Relaxed structures from a DFT study of these cases:
- a Ga vacancy with added H near the interface of amorphous SiO2 on amorphous InGaZnO4 (model 2)
- a Ga vacancy near the interface of amorphous SiO2 on amorphous InGaZnO4 (model 2)

They can include metastable forms and reference structures, such as a clean host or a free molecule. Learned potentials proposed many of the starting structures, and made any amorphous part.

A periodic cell (Ga19HIn20O150Si35Zn20, charge -2), relaxed in r2SCAN:
245
Lattice="11 0 0 0 11 0 0 0 26.7144" pbc="T T T"
In 8.387 5.85 0.128
In 0.015 9.031 0.088
O 3.466 9.091 0.098
Zn 9.025 1.131 0.24
O 7.012 1.474 0.177
O 7.223 3.996 0.543
Zn 10.687 3.521 0.642
O 6.698 7.018 0.751
O 6.834 9.602 0.962
O 9.768 10.531 1.023
Ga 2.559 10.541 1.116
Zn 2.668 7.591 1.255
O 9.721 7.774 1.278
Zn 6.071 0.378 1.442
O 3.944 6.256 1.691
O 4.242 0.011 1.831
O 9.506 2.388 1.784
Zn 2.326 2.556 1.753
O 1.45 9.181 1.826
O 0.982 4.062 2.047
O 9.05 5.316 2.105
O 1.621 0.851 2.171
In 8.496 9.195 2.299
Zn 10.681 6.521 2.376
Zn 10.552 0.722 2.47
In 7.859 3.405 2.578
In 5.711 6.648 2.592
O 3.592 3.357 2.874
O 1.466 6.826 2.931
O 6.539 1.849 3.195
In 2.827 5.24 3.211
O 7.458 7.602 3.486
Ga 4.501 10.221 3.501
O 6.708 5.02 3.62
O 8.898 10.791 3.569
Ga 1.576 8.568 3.669
O 3.476 8.727 3.744
O 6.312 10.149 3.749
In 0.038 3.621 3.852
Ga 8.459 5.927 3.873
Zn 4.765 2.357 4.007
O 0.126 1.632 4.234
Zn 1.874 0.817 4.315
O 9.089 4.025 4.395
O 4.411 6.26 4.409
O 10.051 6.685 4.419
O 3.813 0.608 4.502
Ga 7.305 0.626 4.47
O 0.854 10.006 4.625
O 1.54 4.617 5.072
Zn 6.819 8.633 5.143
Zn 10.057 0.127 5.189
Ga 5.679 5.118 5.323
O 4.498 3.635 5.545
Ga 3.667 7.705 5.484
O 1.725 7.769 5.558
O 8.591 1.348 5.65
O 4.993 8.985 6.005
O 6.132 0.976 6.111
O 6.591 6.675 6.123
O 8.211 9.567 6.126
Ga 2.738 3.606 6.194
In 0.15 6.324 6.177
O 2.347 1.787 6.284
O 6.985 4.164 6.363
In 4.26 0.085 6.538
In 9.014 3.227 6.469
Ga 1.025 9.482 6.486
O 10.982 0.009 6.954
O 3.912 6.649 7.021
O 9.434 5.279 7.084
Zn 6.084 2.66 7.23
Zn 7.77 0.379 7.317
O 2.631 9.896 7.265
O 10.898 3.022 7.418
Ga 7.609 5.695 7.381
O 10.76 8.332 7.422
Ga 0.927 1.491 7.487
Zn 5.539 7.664 7.53
Ga 8.927 8.788 7.602
O 2.68 4.199 7.912
O 7.98 2.24 8.14
O 0.952 6.111 8.162
Ga 2.876 6.038 8.389
O 8.082 7.34 8.351
O 4.757 0.235 8.551
O 5.212 3.001 8.845
Zn 0.087 4.421 8.805
O 8.27 10.084 8.801
O 6.998 5.173 9.113
In 3.556 9.604 9.146
O 1.742 1.489 9.152
Ga 0.545 7.802 9.213
O 5.313 8.423 9.211
Zn 3.056 2.998 9.359
O 2.463 7.735 9.474
Ga 8.517 2.678 9.843
O 4.082 5.747 9.821
Ga 8.556 6.097 9.835
O 0.373 9.543 10.049
O 9.922 1.492 10.121
Ga 5.406 4.42 10.073
Zn 9.715 10.577 10.058
O 9.342 4.368 10.173
O 10.214 7.028 10.195
In 5.098 1.308 10.347
In 6.951 8.946 10.341
Ga 0.631 2.03 10.537
O 0.928 3.846 10.568
O 4.025 2.966 11.012
O 3.429 10.588 10.996
O 7.278 2.14 11.117
Ga 3.753 7.061 11.12
O 7.842 7.139 11.19
O 5.999 10.62 11.308
O 8.643 9.744 11.553
H 2.876 4.77 11.726
In 1.528 10.105 11.684
Zn 10.643 4.692 11.805
O 5.889 4.816 11.837
O 5.287 7.86 11.966
O 0.917 1.121 12.091
O 2.94 5.6 12.241
In 9.654 7.945 12.188
O 2.688 8.203 12.186
In 7.494 0.391 12.511
Zn 6.872 3.4 12.668
In 4.377 9.668 12.74
O 10.772 6.293 12.799
In 6.748 6.432 12.82
Zn 1.463 7.003 13.163
O 0.316 9.024 13.234
O 6.199 1.886 13.583
O 10.374 3.503 13.554
O 8.081 4.733 13.557
O 2.468 10.411 13.735
O 8.968 0.675 13.841
In 0.97 2.14 13.866
O 8.227 7.591 13.855
O 2.878 3.177 14.115
In 3.689 5.014 14.127
O 5.693 10.492 14.13
Si 1.152 9.799 14.431
O 5.38 6.248 14.451
Si 9.213 4.102 14.551
Si 5.628 0.981 14.812
O 0.18 10.985 14.947
O 2.311 6.464 14.969
Si 9.556 10.968 15.133
O 4.179 1.385 15.349
O 8.374 3.026 15.441
Si 8.209 8.109 15.383
O 9.01 9.486 15.404
O 4.082 8.244 15.636
O 9.904 5.021 15.734
O 1.459 8.829 15.681
O 1.468 2.195 15.799
Si 3.078 2.53 15.8
Si 5.36 7.25 15.752
O 6.649 8.186 15.833
Si 2.576 7.709 15.983
O 6.674 1.111 16.072
O 3.993 4.068 16.093
O 9.268 0.795 16.487
Si 8.049 1.848 16.492
O 8.879 7.21 16.532
O 5.186 6.247 17.011
Si 9.451 5.816 17.074
Si 4.705 4.738 17.398
O 3.138 2.237 17.473
O 2.558 7.461 17.576
O 5.977 3.904 17.881
O 8.328 5.036 17.94
O 8.024 2.407 18.015
O 10.621 6.173 18.144
O 0.777 0.853 18.308
Si 7.451 3.818 18.528
Si 2.066 1.876 18.583
O 3.69 4.841 18.635
Si 2.625 7.92 19.126
O 1.398 3.209 19.248
O 9.945 9.833 19.217
O 3.038 9.464 19.352
Si 10.929 0.132 19.485
O 2.992 1.118 19.711
Si 10.913 6.569 19.693
O 1.188 7.553 19.753
O 3.702 7.067 19.965
O 7.404 3.864 20.148
Si 3.847 5.472 20.113
O 9.988 1.194 20.303
O 9.754 7.474 20.405
Si 2.652 10.688 20.359
O 0.17 5.182 20.514
O 1.056 10.607 20.543
Si 1.306 4.014 20.636
Si 9.375 9.045 20.56
O 5.295 5.263 20.737
O 7.782 9.096 20.937
O 2.698 4.773 21.004
Si 6.516 4.447 21.375
Si 9.461 0.639 21.738
O 7.836 0.582 21.837
O 1.058 2.91 21.801
O 9.911 10.035 21.79
O 3.325 10.618 21.807
Si 7.314 10.059 22.189
O 5.876 3.247 22.253
O 7.355 5.462 22.286
O 5.726 9.896 22.301
O 10.079 1.565 22.903
Si 4.443 10.626 22.951
Si 0.5 2.304 23.178
O 4.93 1.093 23.419
O 9.633 5.037 23.435
O 8.785 7.443 23.383
Si 8.261 5.909 23.548
Si 5.333 2.634 23.628
O 7.931 9.812 23.678
O 1.395 1.243 24.038
O 3.967 3.354 24.192
O 0.473 3.505 24.243
O 3.829 9.865 24.23
O 0.965 6.02 24.304
Si 8.884 8.708 24.395
Si 10.788 4.923 24.533
O 6.489 2.848 24.758
O 3.269 7.337 24.824
O 10.344 9.149 24.852
O 7.562 5.684 24.957
Si 3.992 8.707 25.344
Si 2.09 6.384 25.412
O 5.59 8.475 25.477
Si 1.202 1.289 25.666
Si 3.478 3.519 25.727
O 8.142 8.293 25.801
O 2.779 4.962 25.922
O 10.23 4.935 26.076
O 10.776 1.847 26.197
O 2.377 2.38 26.26
O 1.528 10.835 26.278
Si 6.39 2.918 26.384
O 1.325 7.158 26.603
Si 6.735 8.394 26.589
O 4.777 3.168 26.667

A periodic cell (Ga19HIn20O150Si35Zn20, charge -2), relaxed in r2SCAN:
245
Lattice="11 0 0 0 11 0 0 0 26.7144" pbc="T T T"
In 8.373 5.788 0.125
In 10.978 9.021 0.098
O 3.468 9.079 0.108
O 6.973 1.441 0.167
Zn 9.009 1.139 0.252
O 7.216 3.955 0.557
Zn 10.69 3.505 0.677
O 6.676 6.935 0.744
O 6.796 9.513 0.938
O 9.73 10.53 1.024
Ga 2.517 10.529 1.122
Zn 5.93 0.229 1.158
Zn 2.65 7.58 1.263
O 9.702 7.789 1.308
O 3.925 6.248 1.704
O 4.201 0.021 1.821
O 9.481 2.382 1.79
Zn 2.318 2.547 1.805
O 1.427 9.168 1.828
O 0.967 4.053 2.091
O 9.034 5.314 2.118
O 1.588 0.845 2.175
In 8.472 9.222 2.312
Zn 10.664 6.537 2.395
Zn 10.517 0.729 2.495
In 7.855 3.414 2.617
In 5.693 6.649 2.605
O 3.572 3.361 2.927
O 1.453 6.829 2.957
In 2.812 5.245 3.237
O 6.538 1.955 3.325
O 7.439 7.627 3.471
Ga 4.505 10.256 3.507
O 8.895 10.819 3.583
O 6.7 5.047 3.658
Ga 1.583 8.58 3.676
O 3.486 8.748 3.728
O 6.313 10.189 3.763
In 0.032 3.63 3.912
Ga 8.44 5.949 3.88
Zn 4.768 2.398 4.077
Zn 1.858 0.824 4.325
O 0.112 1.637 4.26
O 9.075 4.033 4.426
O 4.403 6.271 4.418
O 10.032 6.701 4.427
O 3.794 0.633 4.499
Ga 7.289 0.674 4.487
O 0.856 10.013 4.63
O 1.528 4.636 5.128
Zn 6.814 8.67 5.128
Zn 10.035 0.129 5.223
Ga 5.661 5.14 5.36
Ga 3.673 7.719 5.486
O 4.476 3.667 5.62
O 1.744 7.786 5.566
O 8.567 1.336 5.706
O 4.983 9.01 5.998
O 6.617 6.717 6.101
O 8.195 9.592 6.129
O 6.087 1.052 6.168
In 0.16 6.331 6.167
O 2.351 1.81 6.315
Ga 2.723 3.634 6.278
O 6.935 4.193 6.439
In 4.231 0.135 6.549
In 8.961 3.22 6.5
Ga 1.044 9.495 6.492
O 10.99 0.01 6.963
O 3.944 6.636 7.016
O 9.446 5.267 7.066
Ga 7.662 5.764 7.336
O 2.641 9.937 7.276
Zn 7.681 0.391 7.352
Zn 6 2.725 7.382
O 10.865 2.991 7.426
O 10.762 8.346 7.402
Ga 0.935 1.486 7.514
Zn 5.552 7.701 7.499
Ga 8.939 8.836 7.597
O 2.717 4.228 8.001
O 0.931 6.09 8.136
O 7.89 2.267 8.19
Ga 2.871 6.103 8.405
O 8.161 7.354 8.353
O 4.8 0.236 8.552
Zn 0.08 4.411 8.773
O 8.252 10.098 8.811
O 5.13 3.055 9.095
O 7.07 5.224 9.063
O 1.748 1.5 9.175
Ga 0.539 7.829 9.18
O 5.37 8.43 9.185
In 3.591 9.568 9.15
O 2.415 7.778 9.342
Zn 2.91 3.167 9.602
O 4.098 5.798 9.846
Ga 8.645 6.106 9.83
Ga 8.5 2.668 9.878
Ga 5.558 4.642 9.974
O 0.354 9.559 10.043
O 9.881 1.466 10.133
Zn 9.689 10.55 10.086
O 9.36 4.348 10.174
O 10.275 7.012 10.216
In 5.138 1.226 10.353
In 6.974 8.887 10.369
Ga 0.587 1.975 10.532
O 0.952 3.79 10.517
O 3.462 10.593 10.976
O 7.252 2.079 11.13
O 3.83 2.605 11.239
O 7.873 7.08 11.2
Ga 3.796 6.901 11.341
O 6.014 10.554 11.334
O 8.645 9.696 11.579
In 1.552 10.089 11.657
Zn 10.757 4.699 11.793
O 5.898 4.771 11.778
O 5.341 7.809 12.018
O 0.912 1.099 12.093
H 3.473 2.554 12.142
O 2.717 8.249 12.125
In 9.684 7.915 12.222
O 2.896 5.648 12.358
In 7.484 0.328 12.556
Zn 6.858 3.354 12.658
In 4.383 9.63 12.735
O 10.789 6.268 12.823
In 6.775 6.369 12.845
Zn 1.537 6.912 13.133
O 0.33 9.02 13.213
O 10.388 3.49 13.549
O 8.069 4.678 13.54
O 6.159 1.862 13.59
O 2.478 10.411 13.725
O 8.986 0.664 13.841
In 0.94 2.091 13.886
O 8.254 7.534 13.873
O 2.943 3.02 14.039
In 3.6 4.956 14.114
O 5.727 10.454 14.123
O 5.388 6.142 14.45
Si 1.169 9.773 14.413
Si 9.216 4.078 14.539
Si 5.632 0.935 14.825
O 0.191 10.96 14.946
O 2.253 6.387 15.064
Si 9.565 10.94 15.133
O 4.181 1.288 15.39
O 8.392 2.99 15.428
Si 8.203 8.076 15.39
O 8.981 9.471 15.387
O 4.074 8.172 15.587
O 9.872 5.016 15.725
Si 5.348 7.172 15.72
O 1.476 8.814 15.666
O 1.463 2.239 15.806
Si 3.09 2.458 15.8
O 6.636 8.114 15.817
Si 2.566 7.67 15.993
O 6.693 1.077 16.067
O 3.965 3.997 16.071
O 9.284 0.767 16.489
Si 8.065 1.822 16.486
O 8.889 7.215 16.561
O 5.153 6.191 16.997
Si 9.435 5.799 17.076
Si 4.678 4.682 17.377
O 3.135 2.161 17.477
O 2.571 7.489 17.594
O 5.956 3.852 17.863
O 8.293 5.022 17.926
O 8.032 2.39 18.004
O 10.606 6.127 18.155
O 0.766 0.809 18.316
Si 7.431 3.792 18.512
Si 2.055 1.835 18.588
O 3.669 4.795 18.62
O 1.38 3.174 19.237
Si 2.619 7.901 19.15
O 9.933 9.795 19.228
O 3.04 9.437 19.413
Si 10.914 0.096 19.495
O 2.97 1.096 19.736
Si 10.904 6.534 19.699
O 1.175 7.524 19.759
O 3.688 7.022 19.973
O 7.387 3.827 20.134
Si 3.832 5.426 20.099
O 9.968 1.155 20.31
O 9.742 7.437 20.413
Si 2.633 10.671 20.395
O 0.164 5.148 20.521
Si 1.294 3.973 20.63
Si 9.36 9.007 20.568
O 1.036 10.581 20.564
O 5.282 5.219 20.72
O 7.765 9.062 20.941
O 2.692 4.722 20.997
Si 6.503 4.411 21.364
Si 9.447 0.602 21.748
O 1.045 2.867 21.793
O 9.891 9.996 21.802
O 7.823 0.546 21.856
O 3.292 10.624 21.851
Si 7.294 10.023 22.193
O 5.863 3.218 22.255
O 7.344 5.426 22.274
O 5.702 9.882 22.294
O 10.068 1.532 22.909
Si 4.432 10.613 22.969
Si 0.491 2.271 23.177
O 4.93 1.073 23.45
O 9.612 4.98 23.439
O 8.785 7.393 23.379
Si 8.247 5.863 23.542
Si 5.319 2.62 23.637
O 7.895 9.752 23.684
O 1.381 1.215 24.047
O 3.95 3.337 24.198
O 0.477 3.48 24.236
O 0.929 6.001 24.316
O 3.835 9.848 24.253
Si 8.868 8.659 24.392
Si 10.771 4.884 24.536
O 6.471 2.844 24.769
O 3.225 7.322 24.826
O 7.544 5.641 24.95
O 10.317 9.124 24.858
Si 2.055 6.364 25.423
Si 3.973 8.674 25.351
O 5.566 8.395 25.467
Si 1.183 1.275 25.674
Si 3.453 3.502 25.733
O 8.13 8.218 25.795
O 2.752 4.944 25.927
O 10.217 4.893 26.081
O 10.761 1.842 26.205
O 2.362 2.358 26.269
O 1.498 10.814 26.281
Si 6.363 2.903 26.393
O 1.299 7.14 26.62
Si 6.717 8.296 26.571
O 4.754 3.156 26.676

A periodic cell (Ga19HIn20O150Si35Zn20, charge -2), relaxed in r2SCAN:
245
Lattice="11 0 0 0 11 0 0 0 26.7144" pbc="T T T"
In 8.367 5.829 0.105
In 0.015 9.047 0.097
O 3.484 9.077 0.147
Zn 9.021 1.147 0.237
O 7.003 1.463 0.173
O 7.226 3.983 0.521
Zn 10.691 3.534 0.655
O 6.695 6.998 0.756
O 6.841 9.592 0.96
O 9.767 10.551 1.017
Ga 2.562 10.55 1.129
Zn 2.661 7.585 1.272
O 9.736 7.804 1.296
Zn 6.078 0.369 1.45
O 3.943 6.247 1.694
O 4.242 0.036 1.831
O 9.498 2.401 1.774
Zn 2.334 2.572 1.774
O 1.442 9.197 1.829
O 0.979 4.075 2.067
O 9.041 5.331 2.088
O 1.616 0.869 2.167
In 8.511 9.22 2.302
Zn 10.688 6.53 2.366
Zn 10.546 0.748 2.472
In 7.862 3.426 2.576
In 5.706 6.661 2.596
O 3.593 3.368 2.905
O 1.473 6.839 2.936
O 6.54 1.887 3.204
In 2.831 5.252 3.228
O 7.46 7.628 3.469
Ga 4.502 10.244 3.503
O 6.712 5.041 3.627
O 8.903 10.827 3.565
Ga 1.582 8.589 3.666
O 3.488 8.739 3.717
O 6.319 10.198 3.731
In 0.047 3.647 3.887
Ga 8.46 5.952 3.856
Zn 4.776 2.385 4.046
O 0.124 1.653 4.238
Zn 1.871 0.842 4.308
O 9.083 4.041 4.391
O 4.422 6.279 4.408
O 10.059 6.697 4.401
O 3.806 0.632 4.492
Ga 7.305 0.668 4.473
O 0.865 10.029 4.619
O 1.553 4.646 5.1
Zn 6.833 8.673 5.114
Zn 10.051 0.145 5.197
Ga 5.684 5.146 5.335
Ga 3.683 7.734 5.47
O 1.75 7.798 5.546
O 4.503 3.666 5.586
O 8.585 1.361 5.667
O 5.002 9.028 5.967
O 6.109 1.065 6.115
O 6.625 6.728 6.088
O 8.214 9.61 6.103
Ga 2.746 3.639 6.247
In 0.18 6.352 6.153
O 2.364 1.82 6.287
O 6.968 4.21 6.401
In 4.25 0.144 6.53
In 8.989 3.241 6.468
Ga 1.05 9.515 6.479
O 10.998 0.032 6.944
O 9.47 5.29 7.04
O 3.948 6.674 7.004
Zn 7.711 0.415 7.328
Zn 6.033 2.737 7.334
Ga 7.681 5.778 7.318
O 2.657 9.931 7.259
O 10.894 3.03 7.385
O 10.78 8.363 7.389
Ga 0.943 1.511 7.488
Zn 5.567 7.718 7.484
Ga 8.954 8.854 7.577
O 2.738 4.244 7.964
O 7.924 2.287 8.146
O 0.964 6.126 8.13
O 8.179 7.37 8.325
Ga 2.901 6.108 8.394
O 4.821 0.257 8.521
Zn 0.078 4.444 8.754
O 8.263 10.118 8.783
O 5.192 3.07 9.033
O 7.092 5.241 9.043
O 1.756 1.52 9.142
In 3.601 9.602 9.132
Ga 0.57 7.843 9.178
O 5.381 8.468 9.161
O 2.463 7.774 9.411
Zn 2.914 3.199 9.565
Ga 8.525 2.705 9.835
O 4.145 5.824 9.805
Ga 8.656 6.134 9.811
Ga 5.573 4.641 9.951
O 0.389 9.583 9.999
Zn 9.719 10.571 10.035
O 9.899 1.489 10.059
O 9.384 4.381 10.139
O 10.288 7.042 10.203
In 5.121 1.268 10.327
In 6.968 8.924 10.367
Ga 0.596 2.003 10.496
O 0.958 3.818 10.488
O 3.475 10.646 10.943
O 7.3 2.124 11.107
O 3.839 2.665 11.152
Ga 3.774 7.006 11.246
O 7.883 7.115 11.176
O 6.029 10.612 11.328
O 8.666 9.735 11.539
In 1.56 10.143 11.63
Zn 10.815 4.742 11.788
O 5.926 4.783 11.754
O 5.349 7.867 11.969
O 0.848 1.102 12.054
H 3.486 2.791 12.109
O 2.736 8.354 12.144
In 9.693 7.952 12.199
O 2.886 5.774 12.277
In 7.545 0.394 12.487
Zn 6.91 3.39 12.638
In 4.393 9.696 12.717
O 10.808 6.318 12.816
In 6.766 6.397 12.804
Zn 1.553 6.986 13.1
O 0.321 9.099 13.186
O 2.969 3.097 13.477
O 8.123 4.706 13.515
O 6.198 1.891 13.562
O 10.463 3.514 13.557
O 2.469 10.517 13.72
O 8.986 0.697 13.838
In 1.129 2.184 13.779
O 8.251 7.564 13.834
In 3.558 4.941 14.002
O 5.693 10.49 14.146
O 5.363 6.118 14.402
Si 1.17 9.839 14.387
Si 9.269 4.1 14.516
Si 5.666 0.982 14.796
O 0.208 0.011 14.979
O 2.271 6.372 15.039
Si 9.577 10.975 15.121
O 4.208 1.388 15.362
O 8.43 3.019 15.409
Si 8.206 8.103 15.352
O 8.972 9.505 15.358
O 4.076 8.18 15.54
O 1.488 8.821 15.598
O 1.643 2.421 15.717
O 9.897 5.043 15.718
Si 5.337 7.166 15.658
O 6.633 8.094 15.771
Si 2.568 7.675 15.942
O 6.692 1.143 16.062
Si 3.189 2.408 16.072
O 3.943 3.946 16.097
O 9.279 0.784 16.489
Si 8.085 1.863 16.47
O 8.907 7.254 16.525
O 5.129 6.198 16.948
Si 9.433 5.835 17.05
Si 4.68 4.704 17.363
O 2.562 7.52 17.552
O 3.17 2.021 17.65
O 5.954 3.87 17.845
O 8.268 5.075 17.887
O 8.052 2.438 17.988
O 10.583 6.151 18.156
O 0.764 0.802 18.382
Si 7.436 3.833 18.491
O 3.672 4.797 18.61
Si 2.033 1.802 18.747
Si 2.607 7.919 19.108
O 1.388 3.192 19.27
O 9.874 9.803 19.25
O 3.024 9.457 19.394
Si 10.883 0.069 19.535
Si 10.891 6.562 19.695
O 1.167 7.546 19.729
O 2.904 1.091 19.929
O 3.68 7.042 19.927
O 7.392 3.876 20.112
Si 3.834 5.451 20.084
O 9.975 1.159 20.347
O 9.735 7.452 20.433
O 0.163 5.18 20.522
Si 2.591 10.604 20.465
Si 9.326 9.011 20.602
O 0.994 10.494 20.584
Si 1.29 4.013 20.657
O 5.287 5.26 20.703
O 2.697 4.756 20.995
O 7.736 9.066 20.983
Si 6.515 4.459 21.349
Si 9.433 0.616 21.782
O 1.028 2.909 21.812
O 9.863 10.006 21.83
O 7.808 0.564 21.873
O 3.244 10.474 21.912
O 5.879 3.269 22.244
O 7.366 5.476 22.247
Si 7.281 10.043 22.231
O 5.692 9.894 22.339
O 10.062 1.551 22.934
Si 4.411 10.619 22.999
Si 0.482 2.301 23.198
O 4.867 1.125 23.351
O 9.634 5.04 23.424
O 8.786 7.444 23.381
Si 8.258 5.908 23.527
Si 5.314 2.647 23.608
O 7.896 9.796 23.718
O 1.391 1.247 24.046
O 3.963 3.381 24.186
O 0.466 3.513 24.249
O 0.96 6.03 24.305
O 3.858 9.924 24.336
Si 8.879 8.697 24.41
Si 10.783 4.932 24.532
O 6.471 2.813 24.745
O 3.253 7.368 24.827
O 7.545 5.665 24.926
O 10.333 9.158 24.86
Si 2.084 6.4 25.415
Si 4 8.71 25.389
O 5.594 8.444 25.491
Si 1.21 1.297 25.678
Si 3.476 3.536 25.725
O 8.149 8.249 25.812
O 2.78 4.98 25.919
O 10.222 4.942 26.073
O 10.784 1.857 26.204
O 2.379 2.395 26.259
O 1.543 10.84 26.281
Si 6.382 2.904 26.373
O 1.318 7.166 26.61
Si 6.741 8.376 26.601
O 4.776 3.18 26.66

A periodic cell (Ga19HIn20O150Si35Zn20, charge -2), relaxed in r2SCAN:
245
Lattice="11 0 0 0 11 0 0 0 26.7144" pbc="T T T"
In 8.388 5.85 0.118
In 0.017 9.039 0.082
O 3.474 9.099 0.101
Zn 9.027 1.14 0.236
O 7.012 1.481 0.183
O 7.223 4.001 0.543
Zn 10.691 3.526 0.632
O 6.704 7.017 0.753
O 6.838 9.6 0.952
O 9.77 10.54 1.017
Ga 2.562 10.55 1.116
Zn 2.674 7.599 1.251
O 9.727 7.784 1.277
Zn 6.066 0.367 1.419
Zn 2.33 2.563 1.742
O 3.952 6.263 1.685
O 4.242 0.025 1.835
O 9.513 2.396 1.783
O 1.451 9.191 1.823
O 0.988 4.075 2.033
O 9.056 5.324 2.1
O 1.627 0.86 2.173
In 8.501 9.202 2.29
Zn 10.692 6.526 2.361
Zn 10.561 0.728 2.464
In 7.864 3.412 2.573
In 5.716 6.654 2.593
O 3.585 3.359 2.881
O 1.472 6.837 2.927
O 6.55 1.864 3.212
In 2.836 5.251 3.2
O 7.464 7.608 3.486
Ga 4.51 10.23 3.503
O 6.72 5.026 3.623
O 8.91 10.792 3.563
Ga 1.587 8.583 3.662
O 3.487 8.733 3.732
O 6.325 10.157 3.733
In 0.048 3.627 3.835
Ga 8.467 5.937 3.864
Zn 4.772 2.364 4.003
O 0.132 1.642 4.233
Zn 1.888 0.837 4.322
O 9.102 4.035 4.391
O 4.427 6.265 4.407
O 10.056 6.691 4.417
O 3.828 0.613 4.516
Ga 7.316 0.624 4.463
O 0.867 10.02 4.627
O 1.544 4.641 5.056
Zn 6.84 8.637 5.138
Zn 10.075 0.118 5.178
Ga 5.698 5.12 5.327
O 4.516 3.644 5.534
Ga 3.68 7.709 5.476
O 1.742 7.782 5.542
O 8.607 1.335 5.642
O 5.017 8.985 5.977
O 6.161 0.95 6.132
In 0.189 6.353 6.147
O 6.614 6.656 6.145
O 8.238 9.553 6.122
Ga 2.75 3.64 6.171
O 2.343 1.823 6.273
In 9.012 3.218 6.433
O 7.008 4.158 6.372
In 4.288 0.059 6.545
Ga 1.044 9.497 6.49
O 10.999 0.025 6.953
O 3.918 6.666 7.019
O 9.462 5.273 7.115
Zn 6.129 2.633 7.232
Zn 7.819 0.37 7.317
O 2.654 9.885 7.262
O 10.891 3.035 7.392
Ga 7.616 5.675 7.423
O 10.778 8.335 7.407
Ga 0.926 1.519 7.471
Zn 5.552 7.663 7.52
Ga 8.943 8.781 7.607
O 2.723 4.224 7.891
O 8.028 2.237 8.143
O 0.955 6.101 8.149
Ga 2.898 6.055 8.411
O 8.099 7.334 8.364
O 4.658 0.307 8.568
Zn 10.861 4.548 8.629
O 5.273 3.013 8.837
O 8.317 10.096 8.797
O 1.756 1.567 9.132
Zn 3.239 2.878 9.149
O 5.383 8.525 9.143
O 7.091 5.116 9.168
Ga 0.561 7.832 9.209
In 3.562 9.585 9.173
O 2.45 7.739 9.434
Ga 8.55 2.687 9.848
O 4.147 5.794 9.812
Ga 8.589 6.124 9.861
O 0.411 9.59 10.012
O 9.998 1.542 10.115
Ga 5.363 4.391 10.133
Zn 9.748 10.61 10.061
O 9.481 4.367 10.163
O 10.232 7.065 10.201
In 5.091 1.262 10.41
In 6.976 8.944 10.354
Ga 0.713 2.005 10.572
O 4.014 2.949 10.943
O 1.013 3.841 10.904
O 3.453 10.608 11.015
O 7.34 2.153 11.143
O 7.859 7.14 11.217
H 1.895 4.092 11.264
Ga 3.73 6.934 11.262
O 6.031 10.611 11.321
O 8.666 9.762 11.541
In 1.543 10.076 11.696
Zn 10.514 4.703 11.949
O 5.877 4.793 11.88
O 5.289 7.839 11.971
O 0.936 1.09 12.115
In 9.661 7.978 12.232
O 2.679 8.243 12.174
O 2.846 5.623 12.268
In 7.513 0.38 12.538
Zn 6.891 3.388 12.701
In 6.744 6.433 12.838
In 4.359 9.628 12.772
O 10.744 6.329 12.851
Zn 1.525 6.874 13.142
O 0.278 9.084 13.212
O 8.123 4.729 13.536
O 6.194 1.867 13.586
O 10.372 3.472 13.606
O 2.463 10.401 13.768
O 8.997 0.67 13.855
In 0.978 2.095 13.905
O 8.21 7.613 13.867
In 3.673 4.947 14.007
O 2.897 3.086 14.102
O 5.703 10.471 14.124
O 5.383 6.195 14.447
Si 1.14 9.774 14.436
Si 9.206 4.09 14.586
Si 5.627 0.954 14.821
O 2.297 6.37 15.015
O 0.188 10.961 15.002
Si 9.562 10.964 15.163
O 4.186 1.345 15.379
Si 8.175 8.116 15.401
O 8.967 9.502 15.441
O 8.326 3.032 15.452
O 4.049 8.204 15.584
O 1.421 8.755 15.647
Si 5.33 7.215 15.727
O 1.472 2.211 15.836
Si 3.093 2.515 15.805
O 9.887 5.013 15.762
O 6.611 8.167 15.83
Si 2.552 7.649 15.967
O 6.684 1.076 16.071
O 3.994 4.044 16.059
O 9.28 0.82 16.5
Si 8.037 1.843 16.505
O 8.852 7.209 16.54
O 5.159 6.235 17.003
Si 9.432 5.822 17.091
Si 4.683 4.721 17.371
O 3.16 2.228 17.485
O 2.557 7.474 17.573
O 5.962 3.901 17.873
O 8.005 2.403 18.025
O 8.313 5.037 17.956
O 10.604 6.187 18.153
O 0.783 0.844 18.311
Si 7.429 3.817 18.529
Si 2.071 1.873 18.581
O 3.676 4.83 18.617
Si 2.624 7.923 19.12
O 1.391 3.205 19.241
O 9.945 9.833 19.224
O 3.038 9.466 19.361
Si 10.932 0.132 19.489
O 2.987 1.122 19.724
Si 10.913 6.575 19.7
O 1.188 7.557 19.755
O 3.701 7.063 19.953
O 7.391 3.856 20.15
Si 3.842 5.467 20.091
O 9.989 1.194 20.305
O 9.758 7.478 20.422
Si 2.649 10.689 20.366
O 0.17 5.183 20.513
Si 1.305 4.013 20.626
Si 9.376 9.047 20.567
O 1.054 10.607 20.553
O 5.288 5.261 20.724
O 7.782 9.101 20.941
O 2.698 4.77 20.992
Si 6.506 4.451 21.37
Si 9.461 0.643 21.74
O 7.836 0.587 21.844
O 1.059 2.913 21.796
O 9.908 10.038 21.799
O 3.32 10.619 21.817
Si 7.314 10.064 22.192
O 5.869 3.255 22.257
O 7.349 5.466 22.28
O 5.725 9.903 22.303
O 10.08 1.57 22.905
Si 4.442 10.632 22.953
Si 0.502 2.309 23.173
O 4.928 1.098 23.424
O 9.629 5.036 23.429
O 8.785 7.442 23.38
Si 8.257 5.91 23.539
Si 5.33 2.639 23.629
O 7.926 9.811 23.682
O 1.398 1.25 24.036
O 3.965 3.36 24.195
O 0.476 3.511 24.24
O 3.835 9.872 24.238
O 0.961 6.028 24.303
Si 8.885 8.708 24.39
Si 10.787 4.927 24.525
O 6.485 2.851 24.762
O 3.265 7.344 24.825
O 10.344 9.152 24.849
O 7.558 5.683 24.95
Si 3.995 8.711 25.345
Si 2.086 6.39 25.41
O 5.591 8.466 25.475
Si 1.203 1.295 25.663
Si 3.476 3.528 25.728
O 8.147 8.285 25.799
O 2.775 4.969 25.923
O 10.229 4.94 26.069
O 10.777 1.853 26.193
O 2.376 2.386 26.262
O 1.53 10.841 26.277
Si 6.386 2.924 26.385
O 1.324 7.164 26.605
Si 6.739 8.389 26.584
O 4.774 3.178 26.671
